Relaxed point defects in SiZn3Al6P4Se8 (I-42m)

Each is one defect in a periodic cell, named by the atoms that it adds and removes. Nearby atoms may have rearranged, and its site needn't be the most stable one. Unless it was free, the lattice is the bulk crystal's, which may come from another functional.

One interstitial Si atom (Al24P16Se32Si5Zn12, charge +3, atomic moments summing to 0.7 μB), relaxed in r2SCAN:
89
Lattice="0 10.8798 0 10.8798 5.4399 0 2.7199 -2.7199 -16.6162" pbc="T T T"
P 9.481 4.058 -15.372
P 12.293 6.867 -15.371
P 4.047 -1.391 -15.334
P 6.855 1.421 -15.341
P 4.039 4.064 -15.341
P 6.843 6.875 -15.337
P 9.477 9.497 -15.344
P 12.296 12.306 -15.343
Al 10.79 2.656 -14.052
Al 8.079 5.37 -14.053
Al 10.981 8.267 -14.051
Al 2.811 0.114 -14.05
Al 5.446 2.742 -14.009
Al 2.739 5.478 -13.987
Al 5.447 8.183 -13.965
Al 8.157 10.886 -13.989
Se 12.255 4.086 -12.587
Se 9.511 6.836 -12.592
Se 4.232 1.268 -12.508
Se 6.662 4.214 -12.509
Se 4.206 6.706 -12.514
Se 6.689 9.662 -12.515
Se 12.133 9.691 -12.509
Se 9.643 12.11 -12.51
Zn 8.043 2.61 -11.324
Zn 2.854 2.87 -11.32
Si 10.89 5.47 -11.087
Zn 2.851 8.054 -11.014
Zn 8.043 8.311 -11.019
Se 6.694 6.747 -9.762
Se 4.201 9.62 -9.76
Se 9.602 9.663 -9.758
Se 12.171 12.143 -9.756
Se 6.731 1.311 -9.749
Se 9.459 4.026 -9.681
Se 4.163 4.177 -9.747
Se 12.324 6.905 -9.664
Al 5.449 2.745 -8.3
Al 2.741 5.445 -8.274
Al 5.449 8.184 -8.256
Al 8.153 10.923 -8.276
Al 2.828 -0.06 -8.218
Al 8.072 5.551 -8.225
Al 10.794 8.284 -8.217
Al 10.985 13.53 -8.219
Se 6.87 4.038 -6.853
Se 4.024 1.46 -6.848
Se 1.43 4.035 -6.837
Se 4.007 6.894 -6.849
Se 9.461 6.886 -6.841
Se 1.431 9.49 -6.84
Se 6.883 9.481 -6.848
Se 9.457 12.347 -6.844
Zn 5.431 5.475 -5.406
Zn 10.886 5.476 -5.371
Zn 5.461 10.908 -5.403
Zn 10.879 10.918 -5.391
Se 1.492 1.506 -4.125
Se 3.972 3.988 -4.127
Se 9.411 3.987 -4.13
Se 1.486 6.947 -4.129
Se 6.92 6.94 -4.133
Se 3.974 9.435 -4.133
Se 9.409 9.427 -4.131
Se 6.928 12.385 -4.126
Al 5.443 2.738 -2.681
Al 2.725 5.464 -2.684
Al 8.161 5.464 -2.688
Al 5.442 8.181 -2.689
Al 10.888 8.189 -2.683
Al 2.729 10.9 -2.677
Al 8.166 10.903 -2.684
Al 10.89 13.627 -2.68
P 1.332 4.141 -1.315
P 6.768 4.138 -1.32
P 4.124 6.784 -1.318
P 9.569 6.78 -1.325
P 1.326 9.586 -1.308
P 6.765 9.581 -1.323
P 4.127 12.218 -1.308
P 9.566 12.226 -1.32
Si 5.434 5.448 -0.051
Si 0.02 5.477 -0.051
Zn 8.169 8.181 -0.057
Zn 2.73 2.74 -0.02
Si 10.883 5.47 -0.037
Zn 2.724 8.181 -0.023
Si 5.45 10.893 -0.038
Zn 8.167 13.621 -0.031

Se in place of one P atom (Al24P15Se33Si4Zn12, charge +1), relaxed in r2SCAN:
88
Lattice="0 10.8798 0 10.8798 5.4399 0 2.7199 -2.7199 -16.6162" pbc="T T T"
Se 4.04 -1.403 -15.308
P 6.864 1.421 -15.301
P 4.042 4.034 -15.322
P 9.482 4.044 -15.326
P 6.849 6.829 -15.332
P 12.278 6.845 -15.331
P 9.478 9.476 -15.319
P 12.27 12.265 -15.314
Al 10.868 2.723 -13.955
Al 2.726 5.425 -13.951
Al 2.656 0.093 -13.863
Al 5.447 2.735 -13.943
Al 8.169 5.434 -13.944
Al 5.537 8.09 -13.865
Al 10.877 8.163 -13.945
Al 8.181 10.884 -13.945
Se 4.205 1.258 -12.486
Se 6.693 4.199 -12.501
Se 12.137 4.175 -12.501
Se 4.175 6.698 -12.497
Se 9.63 6.696 -12.503
Se 6.7 9.643 -12.492
Se 12.14 9.626 -12.505
Se 9.646 12.13 -12.5
Zn 8.17 2.725 -11.163
Zn 2.721 2.733 -11.124
Zn 2.725 8.168 -11.111
Zn 8.178 8.161 -11.13
Se 6.744 1.303 -9.759
Se 9.589 4.147 -9.762
Se 4.157 4.155 -9.757
Se 6.736 6.736 -9.758
Se 12.174 6.731 -9.756
Se 4.159 9.595 -9.752
Se 9.598 9.595 -9.756
Se 12.172 12.169 -9.753
Al 2.723 0.003 -8.304
Al 5.445 2.722 -8.307
Al 2.724 5.44 -8.304
Al 8.162 5.438 -8.309
Al 5.447 8.16 -8.302
Al 10.883 8.161 -8.306
Al 8.162 10.882 -8.307
Al 10.88 13.602 -8.307
Se 4.017 1.429 -6.86
Se 1.429 4.015 -6.861
Se 6.869 4.015 -6.861
Se 4.015 6.87 -6.859
Se 9.454 6.866 -6.862
Se 1.43 9.453 -6.862
Se 6.869 9.458 -6.859
Se 9.457 12.306 -6.861
Zn 5.436 5.439 -5.46
Zn 10.874 5.436 -5.465
Zn 5.437 10.881 -5.456
Zn 10.876 10.876 -5.459
Se 1.47 1.47 -4.13
Se 3.968 3.966 -4.123
Se 9.407 3.967 -4.125
Se 1.473 6.91 -4.13
Se 6.906 6.913 -4.126
Se 3.966 9.406 -4.123
Se 9.405 9.403 -4.122
Se 6.915 12.349 -4.123
Al 5.447 2.722 -2.689
Al 2.724 5.444 -2.688
Al 8.142 5.431 -2.694
Al 5.439 8.16 -2.679
Al 10.883 8.156 -2.695
Al 2.715 10.879 -2.695
Al 8.158 10.875 -2.68
Al 10.872 13.583 -2.695
P 1.311 4.124 -1.316
P 6.759 4.117 -1.304
P 4.122 6.758 -1.307
P 9.551 6.759 -1.319
P 1.323 9.544 -1.317
P 6.761 9.556 -1.305
P 4.131 12.182 -1.319
P 9.56 12.194 -1.307
Zn 2.839 2.829 -0.107
Si 10.796 16.231 -0.088
Si 0.003 5.446 -0.009
Si 5.45 5.448 -0.012
Zn 2.719 8.146 -0.003
Zn 8.156 8.158 -0.003
Si 5.451 10.878 -0.006
Zn 8.15 13.587 -0.012

Se in place of one Zn atom (Al24P16Se33Si4Zn11, charge +2), relaxed in r2SCAN:
88
Lattice="0 10.8798 0 10.8798 5.4399 0 2.7199 -2.7199 -16.6162" pbc="T T T"
Si 8.21 2.67 -16.575
Si 13.55 2.772 -16.575
P 4.034 -1.381 -15.315
P 6.847 1.385 -15.315
P 9.493 4.038 -15.313
P 12.274 6.834 -15.31
P 9.488 9.495 -15.309
P 12.268 12.289 -15.313
P 3.94 3.936 -15.227
P 6.946 6.954 -15.216
Al 2.715 0.006 -13.924
Al 5.497 2.68 -13.894
Al 10.881 2.723 -13.911
Al 8.203 5.396 -13.895
Al 2.684 5.497 -13.898
Al 5.389 8.207 -13.893
Al 10.882 8.164 -13.942
Al 8.168 10.882 -13.921
Se 4.181 1.264 -12.487
Se 6.688 4.2 -12.486
Se 12.137 4.191 -12.486
Se 4.192 6.694 -12.481
Se 9.632 6.705 -12.491
Se 6.696 9.634 -12.486
Se 12.135 9.627 -12.499
Se 9.625 12.138 -12.482
Zn 2.719 2.732 -11.102
Zn 8.163 2.718 -11.107
Zn 2.713 8.172 -11.101
Zn 8.157 8.161 -11.106
Se 6.722 1.288 -9.753
Se 4.159 4.16 -9.752
Se 9.595 4.159 -9.758
Se 12.163 6.728 -9.756
Se 4.16 9.601 -9.759
Se 9.595 9.596 -9.757
Se 12.162 12.164 -9.756
Se 6.724 6.726 -9.749
Al 2.723 0.005 -8.313
Al 5.439 2.722 -8.304
Al 2.718 5.442 -8.308
Al 8.162 5.441 -8.306
Al 5.44 8.165 -8.308
Al 10.88 8.163 -8.308
Al 8.16 10.882 -8.31
Al 10.878 13.601 -8.311
Se 3.998 1.443 -6.859
Se 1.44 4.002 -6.861
Se 6.879 4.003 -6.861
Se 4.006 6.877 -6.862
Se 9.445 6.879 -6.86
Se 1.44 9.445 -6.87
Se 6.883 9.44 -6.863
Se 9.444 12.317 -6.861
Zn 5.443 5.441 -5.512
Zn 10.882 5.437 -5.517
Zn 5.45 10.891 -5.52
Zn 10.867 10.866 -5.511
Se 1.46 1.46 -4.125
Se 3.976 3.979 -4.132
Se 9.412 3.986 -4.129
Se 1.463 6.911 -4.136
Se 6.901 6.903 -4.121
Se 3.972 9.413 -4.138
Se 9.408 9.41 -4.133
Se 6.903 12.349 -4.133
Al 5.444 2.724 -2.695
Al 2.663 5.399 -2.725
Al 8.157 5.441 -2.679
Al 5.477 8.215 -2.718
Al 10.87 8.158 -2.695
Al 2.772 10.917 -2.719
Al 8.154 10.878 -2.705
Al 10.831 13.548 -2.723
P 4.223 6.65 -1.396
P 1.21 9.661 -1.394
P 1.314 4.103 -1.305
P 6.771 4.107 -1.308
P 9.547 6.774 -1.308
P 6.768 9.571 -1.3
P 4.123 12.217 -1.304
P 9.544 12.189 -1.305
Zn 2.72 2.723 0.001
Se 2.714 8.154 -0.002
Zn 8.154 8.166 0
Si 10.833 10.83 -0.048
Si 5.485 10.935 -0.04
Zn 8.168 13.602 0

Se in place of one Zn atom (Al24P16Se33Si4Zn11, charge +1, atomic moments summing to 0.5 μB), relaxed in r2SCAN:
88
Lattice="0 10.8798 0 10.8798 5.4399 0 2.7199 -2.7199 -16.6162" pbc="T T T"
Si 8.257 2.636 -16.585
Si 13.52 2.825 -16.586
Zn 10.934 10.867 -16.613
P 4.026 -1.364 -15.313
P 6.869 1.377 -15.316
P 9.495 4.021 -15.301
P 12.251 6.811 -15.311
P 6.933 6.947 -15.269
P 9.51 9.513 -15.31
P 12.269 12.316 -15.31
P 3.925 3.917 -15.241
Al 2.718 0.014 -13.924
Al 5.513 2.688 -13.917
Al 10.881 2.728 -13.898
Al 8.178 5.428 -13.949
Al 2.694 5.509 -13.921
Al 5.42 8.193 -13.949
Al 10.882 8.169 -13.949
Al 8.178 10.876 -13.919
Se 4.195 1.272 -12.496
Se 6.692 4.206 -12.502
Se 12.141 4.203 -12.477
Se 4.212 6.692 -12.507
Se 9.636 6.695 -12.51
Se 6.691 9.634 -12.497
Se 12.146 9.634 -12.508
Se 9.63 12.134 -12.469
Zn 2.733 8.169 -11.151
Zn 8.167 8.162 -11.156
Zn 2.731 2.736 -11.128
Zn 8.167 2.73 -11.132
Se 9.593 4.162 -9.754
Se 6.74 6.741 -9.754
Se 12.174 6.743 -9.756
Se 4.157 9.593 -9.761
Se 9.588 9.59 -9.757
Se 12.185 12.177 -9.76
Se 6.732 1.302 -9.75
Se 4.157 4.159 -9.748
Al 2.725 0.005 -8.314
Al 5.442 2.726 -8.296
Al 2.724 5.449 -8.3
Al 8.161 5.446 -8.301
Al 5.445 8.167 -8.305
Al 10.884 8.17 -8.304
Al 8.162 10.885 -8.306
Al 10.885 13.603 -8.315
Se 4.013 1.424 -6.854
Se 1.43 4.024 -6.852
Se 6.868 4.022 -6.852
Se 4.016 6.878 -6.854
Se 9.457 6.875 -6.857
Se 1.432 9.456 -6.869
Se 6.869 9.458 -6.856
Se 9.458 12.316 -6.862
Zn 5.436 5.448 -5.46
Zn 10.876 5.434 -5.476
Zn 5.431 10.871 -5.454
Zn 10.883 10.898 -5.459
Se 1.461 1.469 -4.123
Se 3.976 3.942 -4.148
Se 9.38 3.977 -4.149
Se 1.48 6.922 -4.089
Se 6.911 6.92 -4.122
Se 3.956 9.405 -4.078
Se 9.415 9.42 -4.13
Se 6.907 12.346 -4.132
Al 5.452 2.723 -2.687
Al 2.722 5.393 -2.701
Al 8.157 5.444 -2.681
Al 5.474 8.185 -2.669
Al 10.87 8.162 -2.688
Al 2.737 10.922 -2.667
Al 8.157 10.882 -2.692
Al 10.836 13.606 -2.699
P 4.285 6.585 -1.363
P 1.147 9.726 -1.358
P 1.321 4.106 -1.308
P 6.82 4.067 -1.307
P 9.504 6.818 -1.31
P 6.757 9.594 -1.295
P 4.127 12.229 -1.297
P 9.571 12.181 -1.31
Se 2.456 7.892 -0.207
Zn 2.721 2.729 0
Zn 8.105 8.172 0.001
Si 10.822 10.803 -0.037
Si 5.474 10.942 -0.009

Se in place of one Al atom (Al23P16Se33Si4Zn12, charge +1), relaxed in r2SCAN:
88
Lattice="0 10.8798 0 10.8798 5.4399 0 2.7199 -2.7199 -16.6162" pbc="T T T"
P 4.06 -1.388 -15.406
P 12.265 6.84 -15.413
P 6.856 1.411 -15.316
P 4.055 4.041 -15.317
P 9.465 4.025 -15.312
P 6.826 6.86 -15.322
P 9.496 9.463 -15.323
P 12.268 12.283 -15.316
Se 2.721 0.01 -13.957
Al 2.723 5.443 -13.963
Al 8.173 5.47 -13.957
Al 8.148 10.85 -13.956
Al 10.8 2.639 -13.937
Al 5.526 2.802 -13.945
Al 5.43 8.162 -13.921
Al 10.892 8.16 -13.924
Se 6.735 4.255 -12.48
Se 4.161 6.709 -12.506
Se 9.653 6.691 -12.506
Se 6.675 9.626 -12.503
Se 12.167 9.609 -12.509
Se 9.59 12.058 -12.48
Se 4.417 1.406 -12.362
Se 11.898 4.026 -12.35
Zn 8.169 2.72 -11.165
Zn 8.167 8.159 -11.164
Zn 2.772 2.759 -11.107
Zn 2.664 8.116 -11.114
Se 6.734 1.308 -9.754
Se 9.587 4.137 -9.751
Se 6.74 6.739 -9.764
Se 12.191 6.749 -9.767
Se 4.124 9.565 -9.775
Se 9.583 9.583 -9.763
Se 4.171 4.19 -9.72
Se 12.148 12.125 -9.717
Al 2.722 -0.003 -8.315
Al 5.445 2.728 -8.293
Al 2.718 5.437 -8.264
Al 8.158 5.445 -8.308
Al 5.435 8.159 -8.315
Al 10.884 8.163 -8.311
Al 8.157 10.871 -8.309
Al 10.873 13.59 -8.294
Se 4.009 1.427 -6.865
Se 6.878 4.016 -6.853
Se 9.459 6.866 -6.868
Se 1.428 9.454 -6.867
Se 6.858 9.452 -6.868
Se 9.438 12.302 -6.854
Se 1.421 4.001 -6.839
Se 4.015 6.882 -6.846
Zn 5.442 5.447 -5.463
Zn 10.877 5.436 -5.462
Zn 5.432 10.881 -5.459
Zn 10.873 10.884 -5.455
Se 1.473 1.466 -4.125
Se 3.976 3.97 -4.133
Se 9.41 3.961 -4.125
Se 1.469 6.924 -4.127
Se 6.912 6.916 -4.129
Se 3.968 9.416 -4.109
Se 9.401 9.413 -4.123
Se 6.908 12.343 -4.113
Al 5.442 2.726 -2.682
Al 8.144 5.427 -2.7
Al 2.738 5.456 -2.705
Al 5.443 8.159 -2.68
Al 10.88 8.161 -2.702
Al 2.716 10.886 -2.672
Al 8.161 10.877 -2.672
Al 10.881 13.603 -2.679
P 1.333 4.127 -1.343
P 6.761 4.119 -1.306
P 4.123 6.763 -1.308
P 9.55 6.756 -1.338
P 1.317 9.568 -1.293
P 6.759 9.561 -1.296
P 4.126 12.201 -1.301
P 9.564 12.197 -1.296
Zn 2.759 2.787 -0.046
Si 5.441 5.44 -0.017
Si 10.824 5.424 -0.039
Si 0.061 5.462 -0.045
Zn 8.123 8.093 -0.037
Zn 2.727 8.164 -0.007
Si 5.441 10.882 -0.003
Zn 8.157 13.601 -0.005

Se in place of one Si atom (Al24P16Se33Si3Zn12, charge +2), relaxed in r2SCAN:
88
Lattice="0 10.8798 0 10.8798 5.4399 0 2.7199 -2.7199 -16.6162" pbc="T T T"
Zn 5.481 5.402 -16.575
Zn 10.843 5.474 -16.577
P 6.84 1.398 -15.313
P 4.045 4.027 -15.316
P 9.464 4.044 -15.318
P 6.856 6.835 -15.316
P 12.275 6.854 -15.319
P 9.478 9.479 -15.309
P 4.112 -1.321 -15.242
P 12.201 12.198 -15.239
Al 2.67 0.054 -13.895
Al 5.45 2.718 -13.932
Al 10.826 2.766 -13.899
Al 2.771 5.391 -13.895
Al 8.161 5.44 -13.921
Al 5.492 8.113 -13.901
Al 10.875 8.162 -13.931
Al 8.161 10.882 -13.941
Se 4.195 1.251 -12.492
Se 6.694 4.184 -12.492
Se 12.13 4.187 -12.489
Se 4.186 6.701 -12.484
Se 9.628 6.697 -12.492
Se 6.688 9.638 -12.499
Se 12.129 9.633 -12.493
Se 9.634 12.123 -12.495
Zn 2.722 2.722 -11.112
Zn 8.16 2.726 -11.118
Zn 2.715 8.165 -11.103
Zn 8.164 8.157 -11.122
Se 6.729 1.286 -9.755
Se 4.158 4.156 -9.758
Se 9.598 4.153 -9.756
Se 6.724 6.729 -9.758
Se 12.163 6.728 -9.755
Se 4.157 9.595 -9.757
Se 9.591 9.599 -9.761
Se 12.164 12.162 -9.753
Al 2.723 0.004 -8.311
Al 5.441 2.719 -8.308
Al 2.722 5.438 -8.308
Al 8.158 5.441 -8.314
Al 5.442 8.161 -8.306
Al 10.875 8.164 -8.313
Al 8.157 10.877 -8.306
Al 10.879 13.598 -8.307
Se 4.004 1.437 -6.86
Se 1.438 4.001 -6.865
Se 6.877 4.006 -6.866
Se 4.005 6.875 -6.861
Se 9.445 6.875 -6.865
Se 1.441 9.443 -6.868
Se 6.874 9.444 -6.857
Se 9.439 12.316 -6.86
Zn 5.433 5.431 -5.502
Zn 10.884 5.439 -5.517
Zn 5.443 10.887 -5.495
Zn 10.878 10.877 -5.513
Se 1.463 1.465 -4.13
Se 3.971 3.974 -4.129
Se 9.418 3.981 -4.132
Se 1.471 6.908 -4.13
Se 6.909 6.915 -4.131
Se 3.966 9.4 -4.132
Se 9.404 9.411 -4.131
Se 6.907 12.348 -4.127
Al 5.44 2.722 -2.694
Al 2.725 5.438 -2.69
Al 8.107 5.397 -2.722
Al 5.44 8.161 -2.685
Al 10.923 8.213 -2.723
Al 2.771 10.922 -2.724
Al 8.152 10.881 -2.689
Al 10.837 13.551 -2.722
P 9.476 6.845 -1.376
P 1.41 9.472 -1.375
P 1.325 4.13 -1.302
P 6.746 4.119 -1.301
P 4.126 6.755 -1.317
P 6.755 9.563 -1.314
P 4.137 12.197 -1.305
P 9.555 12.189 -1.304
Zn 2.752 2.745 -0.045
Si 0.001 5.441 -0.004
Si 5.431 5.439 -0.001
Se 0.002 10.879 0
Si 5.448 10.879 0
Zn 8.128 13.572 -0.039

Se in place of one Si atom (Al24P16Se33Si3Zn12, charge +1, atomic moments summing to 0.5 μB), relaxed in r2SCAN:
88
Lattice="0 10.8798 0 10.8798 5.4399 0 2.7199 -2.7199 -16.6162" pbc="T T T"
Zn 5.48 5.392 -16.594
Zn 10.839 5.488 -16.596
P 6.855 1.409 -15.31
P 4.039 4.031 -15.314
P 9.481 4.044 -15.318
P 6.84 6.834 -15.318
P 12.28 6.848 -15.316
P 9.464 9.47 -15.309
P 4.15 -1.288 -15.21
P 12.167 12.163 -15.205
Al 2.697 0.046 -13.899
Al 5.45 2.724 -13.938
Al 10.837 2.744 -13.899
Al 2.742 5.393 -13.897
Al 8.161 5.44 -13.939
Al 5.484 8.136 -13.901
Al 10.873 8.156 -13.939
Al 8.161 10.881 -13.936
Se 4.199 1.266 -12.482
Se 6.693 4.195 -12.496
Se 12.135 4.188 -12.488
Se 4.189 6.691 -12.49
Se 9.631 6.684 -12.496
Se 6.698 9.638 -12.481
Se 12.122 9.612 -12.479
Se 9.622 12.125 -12.477
Zn 2.723 2.72 -11.121
Zn 8.154 2.725 -11.14
Zn 2.726 8.162 -11.134
Zn 8.174 8.162 -11.147
Se 6.727 1.294 -9.753
Se 4.156 4.154 -9.754
Se 9.586 4.153 -9.76
Se 6.739 6.737 -9.759
Se 12.169 6.724 -9.753
Se 4.152 9.591 -9.755
Se 9.594 9.588 -9.755
Se 12.17 12.174 -9.756
Al 2.721 -0.001 -8.305
Al 5.44 2.722 -8.304
Al 2.72 5.441 -8.312
Al 8.157 5.439 -8.309
Al 5.442 8.158 -8.31
Al 10.88 8.156 -8.308
Al 8.16 10.881 -8.313
Al 10.877 13.605 -8.313
Se 4.011 1.429 -6.859
Se 1.436 4.004 -6.868
Se 6.869 4.012 -6.859
Se 4.006 6.872 -6.865
Se 9.446 6.871 -6.861
Se 1.431 9.446 -6.863
Se 6.872 9.452 -6.868
Se 9.446 12.316 -6.868
Zn 5.423 5.432 -5.479
Zn 10.877 5.439 -5.486
Zn 5.452 10.889 -5.477
Zn 10.878 10.879 -5.503
Se 1.463 1.467 -4.13
Se 3.968 3.963 -4.124
Se 9.414 3.972 -4.13
Se 1.476 6.893 -4.142
Se 6.897 6.914 -4.145
Se 3.981 9.405 -4.147
Se 9.401 9.427 -4.142
Se 6.909 12.358 -4.123
Al 5.439 2.721 -2.68
Al 2.725 5.435 -2.683
Al 8.116 5.418 -2.721
Al 5.439 8.16 -2.686
Al 10.899 8.207 -2.72
Al 2.762 10.9 -2.722
Al 8.151 10.884 -2.683
Al 10.86 13.555 -2.719
P 9.44 6.88 -1.412
P 1.44 9.439 -1.409
P 1.321 4.127 -1.304
P 6.76 4.116 -1.303
P 4.14 6.743 -1.314
P 6.739 9.575 -1.314
P 4.12 12.201 -1.306
P 9.558 12.193 -1.306
Se 0 0.001 -0.002
Zn 2.755 2.758 -0.026
Si 5.451 5.438 0
Si 5.429 10.881 0
Si 10.879 10.88 -0.003
Zn 8.124 13.561 -0.024

P in place of one Se atom (Al24P17Se31Si4Zn12, charge -1), relaxed in r2SCAN:
88
Lattice="0 10.8798 0 10.8798 5.4399 0 2.7199 -2.7199 -16.6162" pbc="T T T"
P 4.033 -1.408 -15.318
P 6.839 1.395 -15.324
P 4.034 4.033 -15.32
P 9.475 4.032 -15.324
P 6.84 6.837 -15.321
P 12.279 6.837 -15.32
P 9.474 9.472 -15.322
P 12.283 12.278 -15.322
Al 2.718 -0.003 -13.956
Al 5.442 2.716 -13.96
Al 10.875 2.714 -13.961
Al 2.717 5.437 -13.957
Al 8.157 5.432 -13.96
Al 5.439 8.154 -13.957
Al 10.877 8.157 -13.958
Al 8.16 10.877 -13.959
Se 4.189 1.25 -12.509
Se 6.69 4.184 -12.506
Se 12.13 4.181 -12.509
Se 4.189 6.685 -12.507
Se 9.628 6.685 -12.51
Se 6.692 9.625 -12.509
Se 12.131 9.623 -12.506
Se 9.628 12.127 -12.504
Zn 2.724 2.717 -11.163
Zn 8.166 2.721 -11.163
Zn 2.726 8.158 -11.165
Zn 8.16 8.154 -11.166
Se 6.734 1.302 -9.756
Se 4.138 4.14 -9.757
Se 12.179 6.732 -9.755
Se 9.58 9.578 -9.758
Se 12.178 12.177 -9.755
Se 9.579 4.145 -9.749
Se 6.738 6.738 -9.749
Se 4.144 9.576 -9.749
Al 2.72 -0.006 -8.301
Al 5.443 2.729 -8.296
Al 2.727 5.444 -8.296
Al 8.143 5.427 -8.287
Al 5.429 8.144 -8.285
Al 10.879 8.154 -8.305
Al 8.153 10.879 -8.308
Al 10.876 13.597 -8.304
Se 4.019 1.415 -6.862
Se 1.42 4.016 -6.863
Se 6.836 4.027 -6.854
Se 4.028 6.834 -6.853
Se 9.457 6.863 -6.866
Se 1.414 9.458 -6.861
Se 6.864 9.458 -6.867
Se 9.45 12.303 -6.862
Zn 10.855 5.434 -5.429
Zn 5.429 10.858 -5.43
Zn 10.88 10.888 -5.433
Zn 5.548 5.55 -5.28
Se 1.463 1.467 -4.11
Se 3.967 3.969 -4.121
Se 9.404 3.966 -4.105
Se 1.475 6.91 -4.106
P 6.959 6.961 -4.143
Se 3.966 9.406 -4.104
Se 9.417 9.418 -4.115
Se 6.9 12.345 -4.11
Al 5.431 2.731 -2.665
Al 2.731 5.431 -2.663
Al 8.069 5.518 -2.746
Al 5.521 8.074 -2.745
Al 10.865 8.148 -2.661
Al 2.721 10.868 -2.672
Al 8.145 10.868 -2.662
Al 10.87 13.603 -2.672
P 1.314 4.115 -1.301
P 6.764 4.122 -1.304
P 9.545 6.739 -1.31
P 4.126 6.763 -1.306
P 6.744 9.545 -1.306
P 1.317 9.554 -1.296
P 4.116 12.195 -1.301
P 9.556 12.193 -1.3
Zn 2.715 2.714 -0.002
Si 5.435 5.433 -0.018
Si 10.872 5.442 -0.015
Zn 2.723 8.15 -0.007
Zn 8.159 8.156 -0.012
Si 5.441 10.87 -0.015
Si 10.875 10.874 -0.006
Zn 8.154 13.603 -0.005

P in place of one Zn atom (Al24P17Se32Si4Zn11, charge +3), relaxed in r2SCAN:
88
Lattice="0 10.8798 0 10.8798 5.4399 0 2.7199 -2.7199 -16.6162" pbc="T T T"
Si 8.17 2.727 -16.537
Si 2.709 8.158 -16.537
P 4.042 -1.391 -15.313
P 6.836 1.398 -15.312
P 4.115 4.118 -15.345
P 9.51 4.057 -15.314
P 6.764 6.764 -15.346
P 12.334 6.885 -15.326
P 9.424 9.438 -15.325
P 12.25 12.266 -15.315
Al 10.88 8.161 -13.971
Al 2.722 0.015 -13.93
Al 5.533 2.728 -13.895
Al 10.881 2.722 -13.905
Al 8.169 5.353 -13.902
Al 2.711 5.531 -13.903
Al 5.347 8.158 -13.898
Al 8.156 10.871 -13.932
Se 9.574 6.72 -12.552
Se 12.183 9.607 -12.554
Se 4.182 1.319 -12.533
Se 12.138 4.204 -12.495
Se 6.692 9.572 -12.536
Se 9.629 12.114 -12.498
Se 6.706 4.191 -12.438
Se 4.182 6.689 -12.44
Zn 2.724 2.737 -11.077
Zn 8.195 2.685 -11.078
Zn 2.704 8.193 -11.075
Zn 8.149 8.155 -11.083
Se 6.718 1.274 -9.757
Se 9.604 4.164 -9.754
Se 12.154 6.725 -9.767
Se 4.166 9.619 -9.757
Se 9.601 9.597 -9.766
Se 12.156 12.161 -9.758
Se 4.166 4.169 -9.747
Se 6.717 6.719 -9.745
Al 2.719 0.014 -8.312
Al 5.446 2.722 -8.304
Al 2.714 5.443 -8.306
Al 8.161 5.438 -8.302
Al 5.438 8.17 -8.309
Al 10.875 8.158 -8.311
Al 8.16 10.876 -8.314
Al 10.88 13.6 -8.309
Se 3.996 1.455 -6.859
Se 1.434 3.996 -6.863
Se 6.886 4 -6.851
Se 3.996 6.887 -6.866
Se 9.436 6.882 -6.854
Se 1.444 9.445 -6.87
Se 6.885 9.439 -6.861
Se 9.431 12.323 -6.866
Zn 10.884 5.439 -5.533
Zn 5.439 5.45 -5.536
Zn 5.458 10.905 -5.537
Zn 10.847 10.86 -5.536
Se 1.457 6.916 -4.178
Se 3.977 9.406 -4.177
Se 1.467 1.409 -4.081
Se 3.976 4.039 -4.084
Se 9.464 3.998 -4.069
Se 6.858 6.889 -4.067
Se 9.414 9.397 -4.123
Se 6.9 12.362 -4.122
Al 5.435 2.734 -2.687
Al 2.627 5.449 -2.721
Al 8.159 5.442 -2.651
Al 10.882 8.151 -2.688
Al 5.45 8.25 -2.715
Al 2.811 10.875 -2.718
Al 8.157 10.88 -2.713
Al 10.867 13.512 -2.714
P 1.324 4.116 -1.308
P 6.71 4.162 -1.294
P 9.611 6.72 -1.295
P 4.049 6.837 -1.272
P 1.389 9.485 -1.271
P 6.789 9.546 -1.303
P 4.115 12.208 -1.306
P 9.529 12.213 -1.304
Si 5.445 10.874 -0.082
Si 10.874 10.888 -0.082
Zn 2.72 2.724 0.001
P 2.719 8.162 -0.003
Zn 8.221 8.162 0
Zn 8.1 13.597 0.001
